Relaxed structures: Fm-3m NaF(100) on Pmc21 AlInN2(010) [wurtzite (10-10)]

5 cells of NaF(100) on 3 of AlInN2(010), with [011] along [100]; the film is strained by +2.3% and +0.2% in the plane and −0.2% along its normal. The learned potential PET-MAD placed the film on the substrate, for up to three pairs of terminations. DFT then relaxed up to 6 Å on each side of the interface, with the rest of the substrate held and the rest of the film rigid, and the same atoms of each slab alone.

The interface (24 Al, 40 F, 24 In, 48 N and 40 Na atoms), relaxed in r2SCAN+rVV10:
176
Lattice="3.288 0 0 0 16.1045 0 0 0 53.76" pbc="T T F"
N 3.288 3.134 7.167
N 3.288 8.502 7.167
N 3.288 13.871 7.167
In 3.286 5.17 7.325
In 3.286 10.538 7.325
In 3.286 15.906 7.325
Al 1.645 2.661 7.95
Al 1.645 8.029 7.95
Al 1.645 13.397 7.95
N 1.642 0.783 8.189
N 1.642 6.151 8.189
N 1.642 11.519 8.189
N 1.643 3.475 9.715
N 1.643 8.843 9.715
N 1.643 14.212 9.715
Al 1.644 5.346 9.93
Al 1.644 10.714 9.93
Al 1.644 16.082 9.93
N 3.287 0.509 10.745
N 3.287 5.878 10.745
N 3.287 11.246 10.745
In 3.287 2.694 10.809
In 3.287 8.062 10.809
In 3.287 13.43 10.809
In 0 5.364 12.84
In 0 10.732 12.84
In 0 16.101 12.84
N 0 3.183 12.919
N 0 8.551 12.919
N 0 13.919 12.919
Al 1.644 2.673 13.783
Al 1.644 8.041 13.783
Al 1.644 13.409 13.783
N 1.644 0.796 13.935
N 1.644 6.164 13.935
N 1.644 11.533 13.935
N 1.644 3.481 15.479
N 1.644 8.849 15.479
N 1.644 14.217 15.479
Al 1.644 5.357 15.632
Al 1.644 10.725 15.632
Al 1.644 16.093 15.632
N 0 0.499 16.495
N 0 5.867 16.495
N 0 11.235 16.495
In 0 2.68 16.575
In 0 8.048 16.575
In 0 13.416 16.575
In 0 5.364 18.602
In 0 10.732 18.602
In 0 16.101 18.602
N 0 3.183 18.681
N 0 8.551 18.681
N 0 13.919 18.681
Al 1.644 2.673 19.545
Al 1.644 8.041 19.545
Al 1.644 13.409 19.545
N 1.644 0.796 19.698
N 1.644 6.164 19.698
N 1.644 11.533 19.698
N 1.644 3.481 21.241
N 1.644 8.849 21.241
N 1.644 14.217 21.241
Al 1.644 5.357 21.394
Al 1.644 10.725 21.394
Al 1.644 16.093 21.394
N 0 0.499 22.257
In 0 2.68 22.337
N 0 5.867 22.257
In 0 8.048 22.337
N 0 11.235 22.257
In 0 13.416 22.337
N 0.006 3.196 24.434
In 0.001 5.374 24.358
In 3.283 10.754 24.38
N 0.005 13.916 24.442
In 3.284 16.097 24.365
N 0.008 8.569 24.459
Al 1.65 2.652 25.263
Al 1.653 8.044 25.297
Al 1.65 13.398 25.283
N 1.639 0.788 25.434
N 1.645 6.167 25.443
N 1.638 11.522 25.482
N 1.661 3.446 26.981
N 1.661 14.239 26.998
Al 1.644 5.317 27.139
N 1.661 8.813 27.067
Al 1.634 0.028 27.191
Al 1.632 10.725 27.243
In 0.024 13.308 27.923
N 3.273 0.493 28.022
In 0.023 2.588 27.971
N 3.284 5.749 28.009
In 0.025 7.833 27.968
N 3.27 11.229 28.042
Na 1.661 5.478 30.044
F 0.175 3.504 30.127
F 0.192 13.687 30.155
F 0.261 7.637 30.261
Na 1.871 15.399 30.337
Na 1.905 11.879 30.405
Na 1.904 9.086 30.724
Na 1.845 2.076 30.768
F 0.269 10.497 30.934
F 0.222 0.659 30.961
F 1.843 5.556 32.511
Na 0.219 7.203 32.731
Na 0.199 3.959 32.801
Na 0.226 13.642 32.84
F 1.873 8.759 32.948
F 1.877 12.082 32.92
F 1.865 15.187 32.949
F 1.85 2.409 32.965
Na 0.233 10.468 33.041
Na 0.217 0.675 33.061
F 0.215 4.012 35.139
Na 1.86 5.585 35.145
F 0.219 7.145 35.124
Na 1.86 2.377 35.21
Na 1.865 8.777 35.194
F 0.224 10.401 35.243
Na 1.867 12.047 35.203
F 0.223 13.629 35.211
Na 1.864 15.21 35.214
F 0.218 0.76 35.253
Na 0.221 0.749 37.48
F 1.865 2.359 37.48
Na 0.221 3.97 37.48
F 1.865 5.58 37.48
Na 0.221 7.191 37.48
F 1.865 8.801 37.48
Na 0.221 10.412 37.48
F 1.865 12.022 37.48
Na 0.221 13.632 37.48
F 1.865 15.243 37.48
F 0.221 0.749 39.749
Na 1.865 2.359 39.749
F 0.221 3.97 39.749
Na 1.865 5.58 39.749
F 0.221 7.191 39.749
Na 1.865 8.801 39.749
F 0.221 10.412 39.749
Na 1.865 12.022 39.749
F 0.221 13.632 39.749
Na 1.865 15.243 39.749
Na 0.221 0.749 42.017
F 1.865 2.359 42.017
Na 0.221 3.97 42.017
F 1.865 5.58 42.017
Na 0.221 7.191 42.017
F 1.865 8.801 42.017
Na 0.221 10.412 42.017
F 1.865 12.022 42.017
Na 0.221 13.632 42.017
F 1.865 15.243 42.017
F 0.228 0.752 44.297
Na 1.87 2.362 44.302
F 0.228 3.973 44.297
Na 1.87 5.583 44.302
F 0.228 7.194 44.297
Na 1.87 8.804 44.302
F 0.228 10.415 44.297
Na 1.87 12.025 44.302
F 0.228 13.636 44.297
Na 1.87 15.246 44.302
Na 0.221 0.746 46.568
F 1.867 2.357 46.602
Na 0.221 3.967 46.568
F 1.867 5.578 46.602
Na 0.221 7.188 46.568
F 1.867 8.799 46.602
Na 0.221 10.409 46.568
F 1.867 12.02 46.602
Na 0.221 13.63 46.568
F 1.867 15.241 46.602

The strained slab of Fm-3m NaF(100) alone (40 F and 40 Na atoms), relaxed in r2SCAN+rVV10:
80
Lattice="3.288 0 0 0 16.1045 0 0 0 30.24" pbc="T T F"
F 0.226 0.743 7.128
F 0.225 3.963 7.128
F 0.224 7.183 7.129
F 0.226 10.404 7.126
F 0.227 13.625 7.128
Na 1.867 2.354 7.159
Na 1.866 5.572 7.166
Na 1.868 8.792 7.16
Na 1.868 12.013 7.161
Na 1.869 15.233 7.159
Na 0.223 0.743 9.427
F 1.869 2.357 9.433
Na 0.222 3.965 9.427
F 1.87 5.578 9.433
Na 0.226 7.187 9.428
F 1.869 8.796 9.432
Na 0.222 10.405 9.428
F 1.87 12.017 9.433
Na 0.225 13.629 9.43
F 1.87 15.239 9.434
F 0.226 0.747 11.712
Na 1.866 2.357 11.712
F 0.228 3.971 11.712
Na 1.869 5.58 11.713
F 0.224 7.192 11.714
Na 1.869 8.799 11.714
F 0.226 10.409 11.712
Na 1.869 12.018 11.713
F 0.225 13.631 11.714
Na 1.868 15.242 11.714
Na 0.225 0.751 13.993
F 1.869 2.361 13.993
Na 0.225 3.972 13.993
F 1.869 5.582 13.993
Na 0.225 7.193 13.993
F 1.869 8.803 13.993
Na 0.225 10.414 13.993
F 1.869 12.024 13.993
Na 0.225 13.634 13.993
F 1.869 15.245 13.993
F 0.225 0.751 16.261
Na 1.869 2.361 16.261
F 0.225 3.972 16.261
Na 1.869 5.582 16.261
F 0.225 7.193 16.261
Na 1.869 8.803 16.261
F 0.225 10.414 16.261
Na 1.869 12.024 16.261
F 0.225 13.634 16.261
Na 1.869 15.245 16.261
Na 0.225 0.751 18.53
F 1.869 2.361 18.53
Na 0.225 3.972 18.53
F 1.869 5.582 18.53
Na 0.225 7.193 18.53
F 1.869 8.803 18.53
Na 0.225 10.414 18.53
F 1.869 12.024 18.53
Na 0.225 13.634 18.53
F 1.869 15.245 18.53
F 0.232 0.754 20.809
Na 1.875 2.364 20.814
F 0.232 3.975 20.809
Na 1.875 5.585 20.814
F 0.232 7.196 20.809
Na 1.875 8.806 20.814
F 0.232 10.417 20.809
Na 1.875 12.027 20.814
F 0.232 13.638 20.809
Na 1.875 15.248 20.814
Na 0.225 0.748 23.08
F 1.871 2.36 23.114
Na 0.225 3.969 23.08
F 1.871 5.58 23.114
Na 0.225 7.19 23.08
F 1.871 8.801 23.114
Na 0.225 10.411 23.08
F 1.871 12.022 23.114
Na 0.225 13.632 23.08
F 1.871 15.243 23.114
